Relaxed surfaces of Cu3K3S7Mo2 (P21)

Miller indices refer to the conventional cell with roughly a = 22.2 Å, b = 5.5 Å, c = 6.4 Å, beta = 92.6°. A slab's termination, or an adsorbate's site, needn't be the most stable one. Unless it was free, the lattice is the bulk crystal's, which may come from another functional.

A (100) slab (6 Cu, 6 K, 4 Mo and 14 S atoms), relaxed in r2SCAN with the first 12 atoms held:
30
Lattice="5.4576 0 0 0 6.3723 0 0 0 34.9351" pbc="T T F"
K 1.363 5.024 13.798
S 4.091 3.551 14.473
Cu 2.73 2.134 15.308
Cu 5.451 2.132 15.308
S 1.362 0.725 16.17
K 4.091 5.593 16.946
K 1.362 2.427 18.844
S 4.091 3.919 19.642
Cu 2.726 5.343 20.476
Cu 5.455 5.343 20.476
S 1.362 0.395 21.311
K 4.091 1.886 22.109
S 0.476 0.29 7.776
S 3.206 1.883 7.772
S 0.475 3.473 7.775
S 3.206 5.066 7.775
Mo 4.108 0.292 9.33
Mo 1.388 1.883 9.33
Mo 4.11 3.471 9.335
Mo 1.382 5.066 9.327
S 0.476 0.291 10.885
S 3.205 1.882 10.894
S 0.476 3.471 10.886
S 3.207 5.068 10.887
K 1.362 5.068 23.985
S 4.091 3.569 24.795
Cu 0.004 2.154 25.642
Cu 2.72 2.154 25.642
S 1.362 0.731 26.488
K 4.091 5.682 27.097
